Relaxed crystal structures

AlCrO4 (Cmcm), relaxed in r2SCAN+U:
{"group": "Cmcm", "cell": {"a": 5.426, "b": 8.101, "c": 5.856}, "sites": [["Al", "4a", 0, 0, 0], ["Cr", "4c", 0, 0.3574, 0.25], ["O", "8f", 0, 0.2293, 0.0319], ["O", "8g", 0.2697, 0.479, 0.25]]}

Zn2Cr3O8 (R-3m), relaxed in r2SCAN+U:
{"group": "R-3m", "cell": {"a": 5.801, "c": 14.216}, "sites": [["Zn", "6c", 0, 0, 0.3794], ["Cr", "9d", 0.5, 0, 0.5], ["O", "6c", 0, 0, 0.2421], ["O", "18h", 0.1546, 0.8454, 0.0987]]}

Zn3Al2CrO8 (C2/m), relaxed in r2SCAN+U:
{"group": "I2/m", "cell": {"a": 5.881, "b": 5.741, "c": 8.211, "beta": 89.36}, "sites": [["Cr", "2a", 0, 0, 0], ["Zn", "2d", 0.5, 0, 0], ["Al", "4f", 0.75, 0.25, 0.25], ["Zn", "4i", 0.258, 0, 0.3705], ["O", "8j", 0.7707, 0.2329, 0.0188], ["O", "4i", 0.9734, 0, 0.2428], ["O", "4i", 0.5385, 0, 0.242]]}

Zn2CrO4 (I-42d), relaxed in r2SCAN+U:
{"group": "I-42d", "cell": {"a": 7.106, "c": 6.726}, "sites": [["Zn", "8d", 0.1443, 0.25, 0.125], ["Cr", "4b", 0, 0, 0.5], ["O", "16e", 0.2911, 0.4819, 0.1445]]}
